Relaxed surfaces of SrEr2Se4 (P2/m)

Miller indices refer to the conventional cell with roughly a = 6.9 Å, b = 4.1 Å, c = 7.4 Å, beta = 107.8°. A slab's termination, or an adsorbate's site, needn't be the most stable one. Unless it was free, the lattice is the bulk crystal's, which may come from another functional.

A (111) slab (8 Er, 16 Se and 4 Sr atoms), relaxed in r2SCAN+rVV10:
28
Lattice="8.0795 0 0 0.1552 8.5389 0 0 0 24.5286" pbc="T T F"
Se 4.132 8.003 7.223
Sr 2.224 1.9 7.749
Se 0.173 8.207 7.761
Se 0.128 4.332 7.863
Se 4.18 4.282 7.993
Er 6.161 6.342 7.962
Er 2.165 6.272 8.057
Er 8.14 4.237 10.746
Se 6.123 6.284 10.704
Sr 8.066 0.025 10.759
Se 2.088 2.266 10.849
Er 4.109 4.25 10.775
Se 2.114 6.218 10.783
Se 6.091 2.32 10.952
Se 8.125 4.271 13.577
Se 4.022 0.373 13.746
Se 4.048 4.325 13.68
Se 0.013 0.307 13.825
Er 2.027 2.341 13.753
Er 6.076 2.354 13.783
Sr 6.149 6.566 13.77
Er 3.972 0.319 16.472
Se 1.956 2.31 16.535
Er 8.054 0.25 16.567
Se 6.008 2.259 16.665
Sr 3.912 4.691 16.78
Se 6.119 6.923 16.768
Se 2.159 7.127 17.306

A (001) slab (8 Er, 16 Se and 4 Sr atoms), relaxed in r2SCAN+rVV10:
28
Lattice="6.9515 0 0 0 8.2355 0 0 0 29.6658" pbc="T T F"
Sr 0.017 0 8.078
Se 4.618 0 9.668
Se 1.24 2.042 9.662
Se 4.666 4.118 9.679
Se 1.24 6.193 9.662
Er 5.821 2.12 11.247
Er 2.379 4.118 11.201
Er 5.821 6.115 11.247
Er 2.308 0 11.34
Se 6.939 0 12.812
Se 0.066 4.118 12.807
Se 3.487 2.067 12.875
Se 3.487 6.168 12.875
Sr 4.677 0 14.835
Sr 4.708 4.118 14.831
Se 5.898 2.051 16.791
Se 5.898 6.185 16.791
Se 2.368 0 16.859
Se 2.447 4.118 16.853
Er 0.126 4.118 18.326
Er 3.564 1.997 18.419
Er 3.564 6.238 18.419
Er 0.055 0 18.465
Se 4.719 0 19.987
Se 1.194 2.076 20.004
Se 4.768 4.118 19.997
Se 1.194 6.16 20.004
Sr 2.417 4.118 21.588

A (110) slab (16 Er, 32 Se and 8 Sr atoms), relaxed in r2SCAN+rVV10:
56
Lattice="8.0795 0 0 -3.8867 14.4504 0 0 0 29.3903" pbc="T T F"
Se 4.195 11.357 7.579
Sr 7.93 0.004 7.881
Se 6.18 2.391 8.206
Se 0.173 9.624 8.48
Se 2.067 1.994 8.611
Er -1.804 11.22 9.473
Er 2.173 11.17 9.456
Er 4.169 3.634 9.556
Er 0.077 3.682 9.648
Se 2.147 5.497 10.238
Se 0.236 12.966 10.275
Se 6.133 5.507 10.369
Se 4.187 13.067 10.59
Sr 0.077 7.766 10.876
Sr 2.126 0.57 11.294
Se 2.271 9.912 11.937
Se -1.83 9.998 11.951
Se 4.227 2.631 12.111
Se 0.127 2.675 12.178
Er 2.191 4.485 12.939
Er 0.256 11.702 12.934
Er 4.279 11.723 12.947
Er 6.228 4.483 12.966
Se 0.173 6.262 13.788
Se 4.231 6.183 13.877
Se 2.268 13.421 13.922
Se -1.743 13.451 13.901
Sr 2.241 8.361 14.583
Sr 4.21 1.123 14.808
Se 2.22 3.3 15.513
Se 0.296 10.513 15.468
Se 4.308 10.482 15.489
Se 6.278 3.221 15.602
Er 0.223 5 16.424
Er -1.715 12.21 16.443
Er 4.26 4.998 16.451
Er 2.308 12.232 16.456
Se -1.755 6.808 17.212
Se 2.224 6.853 17.28
Se -3.685 13.935 17.44
Se 0.293 14.021 17.453
Sr 4.325 8.914 18.096
Sr 6.374 1.718 18.515
Se -1.623 10.867 18.8
Se 0.318 3.977 19.021
Se 2.328 10.968 19.115
Se 4.304 3.987 19.153
Er 6.374 5.801 19.742
Er 2.282 5.849 19.835
Er 4.369 12.713 19.918
Er 0.391 12.763 19.934
Se 4.384 7.489 20.779
Se 2.392 14.309 20.91
Se 0.271 7.092 21.184
Sr -1.479 9.479 21.509
Se -1.63 12.577 21.811
